Relaxed crystal structures

Al4GeSi3O14 (P2), no spin, relaxed in r2SCAN:
{"group": "P2", "cell": {"a": 6.967, "b": 7.682, "c": 9.475, "beta": 111.24}, "sites": [["Al", "2e", 0.1728, 0.0769, 0.2231], ["Al", "2e", 0.6716, 0.5784, 0.2278], ["Al", "2e", 0.8303, 0.924, 0.2732], ["Al", "2e", 0.3172, 0.4313, 0.2644], ["Ge", "2e", 0.247, 0.2534, 0.5469], ["Si", "2e", 0.7387, 0.7532, 0.5451], ["Si", "2e", 0.7659, 0.7479, 0.9585], ["Si", "2e", 0.263, 0.2477, 0.9522], ["O", "1a", 0, 0.6775, 0], ["O", "1c", 0.5, 0.1818, 0], ["O", "1b", 0, 0.3363, 0.5], ["O", "1d", 0.5, 0.8129, 0.5], ["O", "2e", 0.1074, 0.0934, 0.8522], ["O", "2e", 0.6103, 0.5956, 0.8593], ["O", "2e", 0.8887, 0.9128, 0.643], ["O", "2e", 0.4049, 0.423, 0.6491], ["O", "2e", 0.2158, 0.2721, 0.1102], ["O", "2e", 0.7244, 0.7693, 0.1187], ["O", "2e", 0.783, 0.732, 0.3852], ["O", "2e", 0.2877, 0.232, 0.3743], ["O", "2e", 0.2209, 0.4212, 0.8541], ["O", "2e", 0.7256, 0.9232, 0.8638], ["O", "2e", 0.7893, 0.5815, 0.6465], ["O", "2e", 0.3011, 0.0688, 0.6532]]}

Sc2Ti2O7 (C2/m), relaxed in HSEsol:
{"group": "C2/m", "cell": {"a": 6.298, "b": 8.831, "c": 5.128, "beta": 100.21}, "sites": [["Sc", "4g", 0, 0.3128, 0], ["Ti", "4i", 0.2546, 0, 0.394], ["O", "2c", 0, 0, 0.5], ["O", "4i", 0.4326, 0, 0.7307], ["O", "8j", 0.2285, 0.1717, 0.1987]]}

Sc2Ti2O7 (Fd-3m), relaxed in HSEsol:
{"group": "Fd-3m", "origin": 2, "cell": {"a": 9.703}, "sites": [["Sc", "16d", 0.5, 0.5, 0.5], ["Ti", "16c", 0, 0, 0], ["O", "48f", 0.3373, 0.125, 0.125], ["O", "8b", 0.375, 0.375, 0.375]]}
